Relaxed point defects in CS2 (Cmce)

Each is one defect in a periodic cell, named by the atoms that it adds and removes. Nearby atoms may have rearranged, and its site needn't be the most stable one. Unless it was free, the lattice is the bulk crystal's, which may come from another functional.

One interstitial H atom (C16HS32, charge +1), loosely relaxed in r2SCAN+rVV10:
49
Lattice="-6.1276 0 9.2187 -6.1276 0 -9.2187 -6.1276 -10.7235 0" pbc="T T T"
C -6.382 -0.199 -8.914
S -12.421 -9.641 -7.946
S -12.237 -7.047 -5.839
S -5.844 -1.682 -5.785
S -9.211 -4.315 -5.714
C -15.092 -10.695 -4.903
C -12.214 -8.054 -4.657
C -9.202 -5.359 -4.567
C -5.997 -2.719 -4.641
S -8.94 -1.061 -3.825
S -12.193 -9.058 -3.478
S -6.141 -3.748 -3.496
S -3.037 -1.024 -3.471
S -9.19 -6.401 -3.422
S -6.106 -6.434 -1.187
S -9.226 -3.561 -1.184
S -6.149 -1.007 -1.189
S -9.2 -9.125 -1.131
S -12.263 -6.393 -1.136
S -2.934 -3.638 -1.088
S -15.534 -9.223 -0.999
S -12.448 -1.365 -0.66
C -12.291 -10.66 -0.068
C -6.125 -5.379 -0.05
C -9.177 -8.017 -0.046
C -12.231 -5.361 0.015
C -9.15 -2.572 0.009
C -15.436 -8.087 0.054
C -3.16 -2.65 0.083
S -9.15 -6.912 1.041
S -12.299 -9.594 1.056
S -15.337 -6.952 1.101
S -6.147 -4.327 1.088
S -12.2 -4.33 1.177
S -9.077 -1.586 1.202
S -3.369 -1.654 1.251
H -7.495 -9.852 2.112
S -9.049 -9.56 3.232
S -15.239 -9.595 3.518
S -12.204 -6.951 3.54
S -9.097 -4.328 3.533
S -6.169 -1.56 3.479
C -15.264 -10.669 4.634
C -12.152 -8.076 4.601
C -6.104 -2.574 4.647
C -9.098 -5.378 4.672
S -12.102 -9.205 5.664
S -9.102 -6.427 5.814
S -6.042 -3.597 5.813

One interstitial H atom (C16HS32, charge -1), loosely relaxed in r2SCAN+rVV10:
49
Lattice="-6.1276 0 9.2187 -6.1276 0 -9.2187 -6.1276 -10.7235 0" pbc="T T T"
S -12.26 -10.058 -8.014
S -12.26 -7.319 -5.853
S -9.415 -9.77 -5.75
S -9.173 -4.208 -5.711
S -6.155 -1.588 -5.512
C -12.251 -8.154 -4.552
C -9.215 -5.323 -4.637
C -9.183 -0.024 -4.556
C -3.085 -0.038 -4.572
C -6.134 -2.703 -4.438
S -9.251 -6.438 -3.563
S -6.111 -3.842 -3.384
S -9.414 -1 -3.377
S -2.869 -1.022 -3.396
S -12.242 -9.037 -3.272
S -6.106 -6.579 -1.163
S -15.254 -9.053 -1.074
S -9.196 -9.067 -1.096
S -9.137 -3.764 -1.093
S -3.124 -3.759 -1.078
H -6.074 -9.346 -1.038
S -12.241 -6.377 -1.026
S -6.134 -1.146 -0.972
C -6.121 -5.536 -0.016
C -9.326 -2.64 -0.038
C -2.934 -2.625 -0.032
C -15.269 -8.012 0.072
C -9.202 -8.028 0.053
C -12.252 -5.273 0.065
C -6.111 -0.052 0.126
S -9.552 -1.519 1
S -2.702 -1.496 0.997
S -6.136 -4.492 1.127
S -12.263 -4.164 1.14
S -12.216 -9.679 1.22
S -15.276 -6.968 1.217
S -9.217 -6.989 1.202
S -6.131 -1.743 3.389
S -8.969 -9.762 3.483
S -12.246 -6.925 3.492
S -9.226 -4.221 3.483
C -12.249 -8.08 4.53
C -9.168 -5.319 4.575
C -6.138 -2.755 4.565
S -12.253 -9.242 5.554
S -9.115 -6.416 5.668
S -6.145 -3.758 5.742
S -6.127 -0.954 7.853
C -12.235 -10.288 8.769

One interstitial H atom (C16HS32, atomic moments summing to 0.7 μB), loosely relaxed in r2SCAN+rVV10:
49
Lattice="-6.1276 0 9.2187 -6.1276 0 -9.2187 -6.1276 -10.7235 0" pbc="T T T"
S -12.256 -10.104 -7.987
S -12.259 -7.364 -5.903
S -9.181 -4.218 -5.715
S -6.143 -1.627 -5.49
C -12.254 -8.218 -4.61
C -9.223 -5.335 -4.643
C -9.212 -0.046 -4.541
C -6.13 -2.738 -4.413
S -9.26 -6.453 -3.571
S -9.351 -1.053 -3.372
S -2.923 -1.066 -3.39
S -12.249 -9.087 -3.325
S -6.116 -3.859 -3.344
S -6.113 -6.513 -1.182
S -15.216 -9.055 -1.097
S -9.244 -9.067 -1.118
S -12.243 -6.355 -1.06
S -9.145 -3.814 -1.105
S -3.109 -3.81 -1.094
H -6.076 -9.174 -1.011
S -6.127 -1.123 -1.007
C -6.101 -10.097 -0.421
C -9.214 -8.032 0.037
C -6.123 -5.508 0.002
C -12.252 -5.267 0.043
C -9.236 -2.695 -0.038
C -3.022 -2.685 -0.031
C -15.262 -8.017 0.053
C -6.114 -0.032 0.093
S -9.336 -1.574 1.026
S -2.927 -1.56 1.029
S -12.261 -4.174 1.141
S -12.229 -9.663 1.192
S -15.297 -6.978 1.202
S -9.193 -6.998 1.19
S -6.134 -4.491 1.167
S -6.133 -1.717 3.385
S -15.435 -9.761 3.499
S -9.079 -9.759 3.51
S -12.245 -6.858 3.463
S -9.215 -4.233 3.486
C -12.252 -8.036 4.465
C -9.157 -5.335 4.573
C -6.136 -2.707 4.578
C -9.181 -0.054 4.663
S -12.261 -9.23 5.451
S -9.106 -6.438 5.66
S -6.138 -3.69 5.775
S -6.121 -0.884 8.115

One S vacancy (C16S31, charge -2), loosely relaxed in r2SCAN+rVV10:
47
Lattice="-6.1276 0 9.2187 -6.1276 0 -9.2187 -6.1276 -10.7235 0" pbc="T T T"
S -6.215 -1.591 -5.985
S -12.331 -7.169 -5.788
S -9.235 -4.226 -5.793
C -6.176 -2.549 -4.762
C -9.218 -5.351 -4.727
C -12.289 -8.082 -4.53
C -15.339 -10.718 -4.4
S -9.211 -6.471 -3.656
S -6.159 -3.509 -3.532
S -12.241 -9.051 -3.314
S -9.113 -1.018 -3.237
S -6.08 -6.325 -1.385
S -9.102 -3.945 -1.277
S -2.848 -3.55 -1.162
S -12.176 -6.382 -1.148
S -6.15 -0.987 -0.972
S -8.953 -9.18 -0.915
S -15.553 -9.12 -0.888
C -6.045 -5.196 -0.314
C -9.232 -2.867 -0.162
C -2.998 -2.552 0.022
C -9.074 -8.05 0.135
C -15.42 -7.95 0.116
C -12.21 -5.399 0.065
C -12.301 -0.65 0.134
C -12.275 -10.698 0.21
S -6.004 -4.094 0.78
S -9.418 -1.792 0.941
S -15.301 -6.786 1.132
S -9.169 -6.925 1.199
S -3.084 -1.525 1.181
S -12.24 -4.403 1.262
S -12.276 -9.696 1.402
S -15.538 -9.67 3.23
S -5.998 -1.812 3.41
S -12.238 -7.103 3.474
S -9.209 -4.251 3.518
S -9.303 -9.698 3.654
C -15.365 -10.675 4.4
C -6.073 -2.773 4.637
C -12.278 -8.08 4.693
C -9.157 -5.305 4.657
S -9.071 -0.949 5.578
S -9.099 -6.359 5.793
S -6.11 -3.747 5.848
S -12.329 -9.04 5.923
S -6.235 -1.133 7.874

One S vacancy (C16S31, charge -1, atomic moments summing to 0.4 μB), loosely relaxed in r2SCAN+rVV10:
47
Lattice="-6.1276 0 9.2187 -6.1276 0 -9.2187 -6.1276 -10.7235 0" pbc="T T T"
S -12.269 -7.209 -5.873
S -6.137 -1.411 -5.889
S -9.242 -4.248 -5.758
C -6.13 -2.466 -4.753
C -9.215 -5.336 -4.654
C -12.264 -8.16 -4.65
S -9.186 -6.427 -3.55
S -6.124 -3.545 -3.633
S -12.259 -9.122 -3.431
S -9.266 -1.051 -3.381
S -2.942 -1.043 -3.429
S -6.113 -6.326 -1.249
S -12.249 -6.434 -1.091
S -9.147 -3.807 -1.138
S -3.09 -3.735 -1.111
S -6.144 -1.1 -1.078
S -15.532 -9.153 -0.953
S -9.008 -9.146 -1.003
C -6.119 -5.299 -0.082
C -12.245 -5.372 0.039
C -9.215 -2.72 -0.024
C -3.052 -2.647 0.003
C -6.132 -0.001 0.014
C -15.429 -8.02 0.097
C -9.083 -8.034 0.07
C -12.235 -0.383 0.218
S -12.247 -9.622 1.105
S -9.155 -6.924 1.15
S -6.121 -4.286 1.093
S -9.306 -1.635 1.08
S -2.989 -1.562 1.109
S -15.328 -6.891 1.153
S -12.243 -4.312 1.168
S -6.109 -1.646 3.438
S -15.329 -9.702 3.47
S -9.239 -9.678 3.547
S -12.228 -6.985 3.507
S -9.178 -4.274 3.478
C -6.118 -2.739 4.542
C -12.258 -8.042 4.641
C -9.164 -5.336 4.608
C -9.141 -0.014 4.629
C -3.121 -0.004 4.693
S -6.124 -3.824 5.648
S -9.149 -6.401 5.738
S -12.29 -9.092 5.779
S -6.137 -1.07 8.034

One S vacancy (C16S31, charge +2), loosely relaxed in r2SCAN+rVV10:
47
Lattice="-6.1276 0 9.2187 -6.1276 0 -9.2187 -6.1276 -10.7235 0" pbc="T T T"
S -9.822 -7.486 -7.609
S -9.214 -4.473 -5.983
S -12.387 -7.156 -5.687
S -6.095 -1.401 -5.709
C -9.226 -5.306 -4.676
C -6.145 -2.534 -4.653
C -12.235 -8.146 -4.497
C -3.011 -0.139 -4.391
S -9.225 -1.432 -3.894
S -6.203 -3.666 -3.598
S -9.236 -6.145 -3.367
S -12.115 -9.125 -3.306
S -3.074 -1.071 -3.162
S -11.125 -0.898 -1.884
S -6.089 -6.297 -1.238
S -3.062 -3.825 -1.13
S -6.209 -1.152 -1.104
S -9.171 -8.838 -0.983
S -12.352 -6.301 -0.962
S -15.71 -9.289 -0.932
C -10.267 -0.265 -0.701
S -9.226 -4.005 -0.627
C -3.007 -2.677 -0.09
C -6.016 -5.363 0
C -9.335 -2.635 -0.011
C -6.24 -0.019 -0.045
C -9.151 -7.732 0.092
C -12.376 -5.223 0.156
C -15.84 -8.433 0.433
S -9.473 -1.185 0.685
S -2.955 -1.526 0.948
S -12.405 -9.61 1.014
S -9.139 -6.639 1.203
S -5.952 -4.429 1.237
S -12.382 -4.143 1.268
S -6.304 -1.68 3.347
S -12.285 -6.893 3.426
S -15.181 -9.933 3.585
S -9.372 -9.607 3.572
S -9.273 -4.185 3.661
C -6.223 -2.738 4.48
C -3.189 -0.139 4.454
C -12.38 -7.902 4.598
C -9.225 -5.358 4.67
S -6.132 -3.786 5.619
S -9.173 -6.523 5.69
S -12.464 -8.92 5.763

B in place of one C atom (BC15S32, charge -1), relaxed in r2SCAN+rVV10:
48
Lattice="-6.1276 0 9.2187 -6.1276 0 -9.2187 -6.1276 -10.7235 0" pbc="T T T"
B -12.242 -10.708 -9.199
S -12.327 -9.759 -7.828
S -9.118 -4.253 -5.763
S -12.251 -6.954 -5.653
S -6.072 -1.64 -5.636
C -9.135 -5.334 -4.654
C -12.285 -8.033 -4.547
C -6.101 -2.718 -4.524
S -9.152 -6.415 -3.545
S -9.239 -0.985 -3.456
S -12.318 -9.123 -3.444
S -6.138 -3.798 -3.41
S -9.123 -3.737 -1.161
S -9.076 -9.079 -1.067
S -6.112 -6.504 -1.059
S -12.213 -6.434 -1.135
S -3.079 -3.787 -1.144
S -6.058 -1.108 -1.099
S -15.54 -9.15 -1.043
C -12.214 -5.321 -0.055
C -2.979 -2.691 -0.05
C -15.382 -8.059 0.041
C -9.149 -8.006 0.045
C -6.117 -5.405 0.03
C -9.184 -2.679 -0.03
C -6.122 -0.006 -0.013
S -12.217 -4.205 1.016
S -2.864 -1.593 1.033
S -12.312 -9.627 1.074
S -15.242 -6.971 1.139
S -6.122 -4.306 1.124
S -9.258 -1.621 1.096
S -9.21 -6.932 1.162
S -9.143 -9.707 3.399
S -12.24 -6.928 3.391
S -6.061 -1.606 3.412
S -15.493 -9.739 3.455
S -9.213 -4.255 3.57
C -12.259 -8.003 4.511
C -6.064 -2.677 4.535
C -9.192 -10.708 4.58
C -9.219 -5.372 4.643
C -9.16 -0.003 4.633
S -12.27 -9.075 5.629
S -9.225 -6.49 5.715
S -6.071 -3.737 5.66
S -8.954 -0.99 5.811
S -6.026 -0.934 7.867

B in place of one C atom (BC15S32, atomic moments summing to 0.6 μB), relaxed in r2SCAN+rVV10:
48
Lattice="-6.1276 0 9.2187 -6.1276 0 -9.2187 -6.1276 -10.7235 0" pbc="T T T"
S -12.471 -9.829 -7.866
S -12.247 -6.992 -5.687
S -9.139 -4.267 -5.749
S -6.046 -1.677 -5.576
C -12.262 -8.054 -4.56
C -9.146 -5.348 -4.639
C -6.09 -2.763 -4.472
S -9.153 -6.429 -3.529
S -9.222 -1.028 -3.46
S -12.276 -9.121 -3.437
S -6.13 -3.85 -3.369
S -2.914 -1.036 -3.446
S -3.039 -3.758 -1.159
S -9.124 -3.75 -1.159
S -15.34 -9.085 -1.13
S -9.188 -9.047 -1.128
S -6.111 -6.519 -1.069
S -12.236 -6.382 -1.139
S -6.079 -1.101 -1.098
C -15.322 -8.037 0.012
C -9.197 -7.995 0.01
C -6.106 -5.43 0.033
C -12.228 -5.284 -0.046
C -9.144 -2.704 -0.016
C -3.013 -2.691 -0.037
B -12.227 -0.009 -0.028
C -6.113 0 -0.007
S -12.22 -4.188 1.049
S -12.275 -9.624 1.083
S -6.101 -4.34 1.134
S -9.171 -1.656 1.124
S -2.988 -1.623 1.086
S -15.302 -6.989 1.152
S -9.2 -6.947 1.151
S -12.234 -6.865 3.347
S -9.15 -9.699 3.438
S -6.103 -1.618 3.414
S -15.434 -9.695 3.475
S -9.203 -4.266 3.53
C -12.272 -7.942 4.459
C -6.096 -2.694 4.53
C -9.209 -5.365 4.621
C -9.174 -0.003 4.624
C -3.059 -0.002 4.598
S -12.313 -9.021 5.571
S -6.091 -3.764 5.648
S -9.215 -6.464 5.713
S -5.864 -0.917 7.81

Cl in place of one S atom (C16ClS31, atomic moments summing to 0.6 μB), relaxed in r2SCAN+rVV10:
48
Lattice="-6.128 0 9.2179 -6.128 0 -9.2179 -6.128 -10.7237 0" pbc="T T T"
Cl -12.282 -9.796 -8.124
S -12.242 -7.114 -5.841
S -9.215 -4.265 -5.717
S -6.138 -1.632 -5.732
C -12.249 -8.091 -4.638
C -9.218 -5.34 -4.602
C -6.138 -2.685 -4.596
C -3.052 -0.005 -4.585
S -9.22 -6.416 -3.486
S -6.139 -3.742 -3.463
S -3.068 -1.074 -3.465
S -9.192 -1.028 -3.459
S -12.256 -9.069 -3.436
S -15.425 -9.092 -1.055
S -9.153 -9.091 -1.113
S -12.257 -6.38 -1.13
S -6.134 -6.408 -1.115
S -3.084 -3.774 -1.133
S -9.225 -3.723 -1.123
S -6.137 -1.054 -1.142
C -12.258 -10.721 -0.008
C -9.172 -8.032 0.018
C -12.256 -5.359 0.036
C -6.14 -5.365 0.032
C -9.215 -2.666 0.009
C -3.044 -2.691 -0.025
C -15.358 -8.023 0.065
S -12.252 -9.665 1.126
S -9.191 -6.973 1.149
S -9.207 -1.607 1.141
S -3.001 -1.607 1.082
S -15.293 -6.952 1.184
S -12.255 -4.337 1.2
S -6.145 -4.323 1.179
S -15.291 -9.659 3.512
S -9.185 -9.673 3.461
S -12.257 -7.021 3.486
S -9.196 -4.301 3.499
S -6.122 -1.631 3.48
C -9.187 -10.714 4.61
C -12.24 -8.063 4.635
C -9.166 -5.378 4.612
C -6.132 -2.686 4.614
S -9.138 -6.454 5.727
S -6.142 -3.744 5.746
S -12.223 -9.102 5.783
S -6.115 -1.098 8.072
C -12.182 -10.417 8.768

Cl in place of one S atom (C16ClS31, charge +1), relaxed in HSE06:
48
Lattice="-6.128 0 9.2179 -6.128 0 -9.2179 -6.128 -10.7237 0" pbc="T T T"
Cl -12.242 -9.732 -8.348
S -12.258 -7.277 -5.963
S -9.245 -4.325 -5.759
S -6.134 -1.492 -5.689
C -12.257 -8.176 -4.705
C -9.159 -10.692 -4.578
C -9.263 -5.337 -4.596
C -6.132 -2.612 -4.625
S -6.129 -3.718 -3.557
S -3.059 -1.06 -3.489
S -9.198 -1.049 -3.492
S -12.256 -9.063 -3.449
S -9.275 -6.347 -3.431
S -15.296 -9.095 -1.163
S -9.223 -9.097 -1.162
S -6.137 -6.372 -1.171
S -12.262 -6.332 -1.079
S -9.257 -3.569 -1.059
S -3.036 -3.604 -1.074
S -6.136 -1.02 -1.118
S -12.238 -1.559 -0.808
C -12.256 -10.685 0.004
C -15.32 -8.056 -0.021
C -9.192 -8.056 -0.021
C -6.131 -5.369 0.003
C -12.264 -5.268 0.029
C -12.238 -0.306 -0.007
C -9.163 -2.556 0.101
C -3.097 -2.578 0.077
S -12.249 -9.626 1.126
S -15.343 -7.017 1.117
S -9.162 -7.016 1.115
S -6.126 -4.371 1.176
S -12.267 -4.202 1.154
S -3.141 -1.551 1.227
S -9.088 -1.54 1.259
S -9.252 -9.61 3.528
S -9.156 -4.316 3.457
S -6.128 -1.587 3.454
S -15.26 -9.6 3.552
S -12.265 -6.939 3.577
C -9.226 -10.691 4.627
C -9.125 -5.339 4.609
C -6.128 -2.609 4.602
C -12.256 -8.018 4.674
S -12.248 -9.103 5.772
S -9.1 -6.361 5.764
S -6.127 -3.645 5.751

Cl in place of one S atom (C16ClS31, charge -1), loosely relaxed in HSE06:
48
Lattice="-6.128 0 9.2179 -6.128 0 -9.2179 -6.128 -10.7237 0" pbc="T T T"
Cl -12.266 -9.759 -8.04
S -12.266 -7.127 -5.725
S -9.176 -4.308 -5.74
S -6.151 -1.504 -5.745
C -9.178 -10.71 -4.599
C -9.196 -5.353 -4.608
C -6.143 -2.533 -4.601
C -12.263 -8.08 -4.519
S -9.214 -6.399 -3.475
S -6.137 -3.608 -3.483
S -9.308 -1.023 -3.467
S -2.95 -1.024 -3.464
S -12.258 -9.047 -3.316
S -15.519 -9.154 -1.073
S -9.032 -9.122 -1.086
S -6.139 -6.41 -1.144
S -12.247 -6.271 -1.083
S -9.08 -3.716 -1.127
S -3.242 -3.744 -1.141
S -6.106 -1.071 -1.026
C -12.242 -10.656 0.013
C -15.405 -8.073 0.015
C -9.106 -8.056 0.02
C -6.135 -5.411 0.027
C -12.246 -5.176 0.011
C -9.144 -2.682 0.017
C -3.093 -2.701 -0.01
C -12.304 -0.761 0.448
S -12.251 -9.515 1.051
S -15.313 -6.992 1.114
S -9.168 -6.989 1.134
S -12.246 -4.065 1.074
S -2.909 -1.66 1.103
S -6.129 -4.413 1.203
S -9.223 -1.648 1.152
S -6.124 -1.606 3.325
S -15.408 -9.674 3.483
S -9.125 -9.683 3.469
S -12.259 -6.885 3.467
S -9.237 -4.321 3.507
C -6.13 -2.609 4.5
C -9.218 -10.713 4.611
C -12.257 -7.98 4.556
C -9.199 -5.372 4.633
S -12.253 -9.065 5.652
S -6.135 -3.587 5.685
S -9.162 -6.424 5.759
S -6.082 -0.863 8.054
